Crystal record: Sm3InO (Pm-3m)

This crystal was built from Gd3GaO (Pm-3m; itself a constructed crystal) by replacing Ga by In, then replacing Gd by Sm.

Structure relaxed by PBEsol in the program VASP. Relaxed separately: the machine-learned potential MACE-MPA-0, r2SCAN (VASP) and BEEF-vdW (VASP).

Computing times, on virtual CPUs of a shared Intel Xeon server
Method | k-points | One run
PBEsol (VASP) | 8×8×8 | 2.8 min on 8 CPUs
BEEF-vdW (VASP) | 8×8×8 | 4.3 min on 12 CPUs
r2SCAN (VASP) | 8×8×8 | 15 min on 16 CPUs
MACE-MPA-0 | n/a | under 1 s on 1 CPU
One run is the wall time to compute the 5-atom cell from scratch, at fixed geometry with those k-points, plus any analysis of its bands, orbitals and charges, which differs between methods.

PBEsol: Without U the 4f levels lie too near the Fermi level. r2SCAN: Without U the 4f levels lie too near the Fermi level. BEEF-vdW: Without U the 4f levels lie too near the Fermi level. BEEF-vdW is a GGA with nonlocal correlation for dispersion forces, fitted with surface chemistry in mind. The density of states is a broadened average over interpolated bands, and can be 20% or more from the value at the Fermi level itself. The spins were started parallel, and another order may lie lower.

The crystal is cubic (Pm-3m). Its primitive cell in fractional coordinates:
a, b, c = 4.897, 4.897, 4.897 Å; α, β, γ = 90°, 90°, 90°
O 0.5 0.5 0.5
In 0 0 0
Sm 0 0.5 0.5
Sm 0.5 0 0.5
Sm 0.5 0.5 0

Formation energy (eV/atom): PBEsol gives −1.493, MACE-MPA-0 gives −1.494, r2SCAN gives −1.594, BEEF-vdW gives −1.389
Spin moment per atom (μB): PBEsol gives 3.54, r2SCAN gives 3.49, BEEF-vdW gives 3.59
Volume per atom (Å³): PBEsol gives 23.48, MACE-MPA-0 gives 23.92, r2SCAN gives 25.16, BEEF-vdW gives 25.93
Bulk modulus (GPa): MACE-MPA-0 gives 78
Density of states at E_F (states/eV per atom): PBEsol gives 4.73, r2SCAN gives 2.97, BEEF-vdW gives 4.19

It has no band gap in PBEsol, and the states at the Fermi level are mainly Sm f. r2SCAN-L in the program VASP has no result, as it failed a test of convergence. The hybrid HSE06 in the program VASP has no result, as it failed a test of convergence.

At 0 K, MACE-MPA-0 finds no imaginary vibration in a supercell of 40 atoms.